Relaxed structures from a DFT study of the reaction Cl* + H* → HCl(g) (recombinative desorption) at the two atoms of one dimer (In-Cl and P-H) on otherwise clean InP(001)-2×4 with mixed dimers

They can include metastable forms and reference structures, such as a clean host or a free molecule. Learned potentials proposed many of the starting structures, and made any amorphous part.

A slab (ClH25In50P50), relaxed in r2SCAN+rVV10 with the first 56 atoms held:
126
Lattice="16.6476 0 0 0 16.6476 0 0 0 25" pbc="T T F"
H 0.994 0 6
H 3.168 0 6
H 7.33 0 6
H 9.317 0 6
H 11.492 0 6
H 15.654 0 6
H 3.168 4.162 6
H 5.155 4.162 6
H 7.33 4.162 6
H 11.492 4.162 6
H 13.479 4.162 6
H 15.654 4.162 6
H 0.994 8.324 6
H 3.168 8.324 6
H 7.33 8.324 6
H 9.317 8.324 6
H 11.492 8.324 6
H 15.654 8.324 6
H 3.168 12.486 6
H 5.155 12.486 6
H 7.33 12.486 6
H 11.492 12.486 6
H 13.479 12.486 6
H 15.654 12.486 6
P 2.081 0 6.929
P 6.243 0 6.929
P 10.405 0 6.929
P 14.567 0 6.929
P 2.081 4.162 6.929
P 6.243 4.162 6.929
P 10.405 4.162 6.929
P 14.567 4.162 6.929
P 2.081 8.324 6.929
P 6.243 8.324 6.929
P 10.405 8.324 6.929
P 14.567 8.324 6.929
P 2.081 12.486 6.929
P 6.243 12.486 6.929
P 10.405 12.486 6.929
P 14.567 12.486 6.929
In 2.081 2.081 8.4
In 6.243 2.081 8.4
In 10.405 2.081 8.4
In 14.567 2.081 8.4
In 2.081 6.243 8.4
In 6.243 6.243 8.4
In 10.405 6.243 8.4
In 14.567 6.243 8.4
In 2.081 10.405 8.4
In 6.243 10.405 8.4
In 10.405 10.405 8.4
In 14.567 10.405 8.4
In 2.081 14.567 8.4
In 6.243 14.567 8.4
In 10.405 14.567 8.4
In 14.567 14.567 8.4
P 4.173 2.073 9.847
P 12.514 2.071 9.847
P 8.342 6.197 9.831
P 8.342 14.52 9.833
P 0.023 2.118 9.929
P 8.344 2.142 9.868
P 0.023 6.203 9.945
P 4.172 6.247 9.855
P 12.516 6.251 9.855
P 0.022 10.433 9.926
P 4.173 10.388 9.855
P 12.515 10.384 9.855
P 8.343 10.463 9.87
P 0.023 14.534 9.942
P 4.171 14.58 9.857
P 12.517 14.588 9.857
In 8.376 8.31 11.246
In 8.377 16.637 11.242
In 4.222 0.013 11.304
In 12.643 0.017 11.31
In 4.206 4.152 11.331
In 12.513 4.153 11.323
In 4.23 8.317 11.307
In 12.632 8.317 11.313
In 4.215 12.48 11.318
In 12.502 12.483 11.309
In 0.049 0.012 11.42
In 8.41 4.197 11.394
In 0.049 8.327 11.418
In 8.41 12.517 11.39
In 0.09 4.149 11.514
In 0.09 12.473 11.484
P 6.321 8.231 12.715
P 10.483 8.235 12.663
P 6.316 16.582 12.713
P 10.491 16.589 12.659
P 6.313 4.218 12.829
P 6.313 12.555 12.826
P 2.179 0.063 12.93
P 14.554 4.115 12.949
P 10.459 4.22 12.872
P 2.179 8.33 12.93
P 14.565 12.447 12.933
P 10.456 12.557 12.869
P 14.627 0.058 12.992
P 2.213 4.119 13.01
P 14.626 8.328 12.99
P 2.199 12.448 12.994
In 3.22 14.608 13.948
In 3.29 6.247 14.007
In 13.496 6.225 14.007
In 13.558 14.586 13.951
In 3.439 2.063 14.127
In 13.343 2.079 14.129
In 10.495 10.328 14.11
In 3.35 10.357 14.058
In 6.289 10.35 14.116
In 13.435 10.375 14.057
In 6.467 2.035 14.167
In 10.31 2.011 14.16
In 10.74 14.642 14.44
In 6.148 6.274 14.471
In 10.637 6.308 14.461
In 6.033 14.606 14.453
P 8.39 9.749 15.516
In 8.38 15.792 15.481
P 8.39 1.679 15.822
In 8.392 7.079 15.993
H 8.406 10.485 16.724
Cl 8.396 7.066 18.376
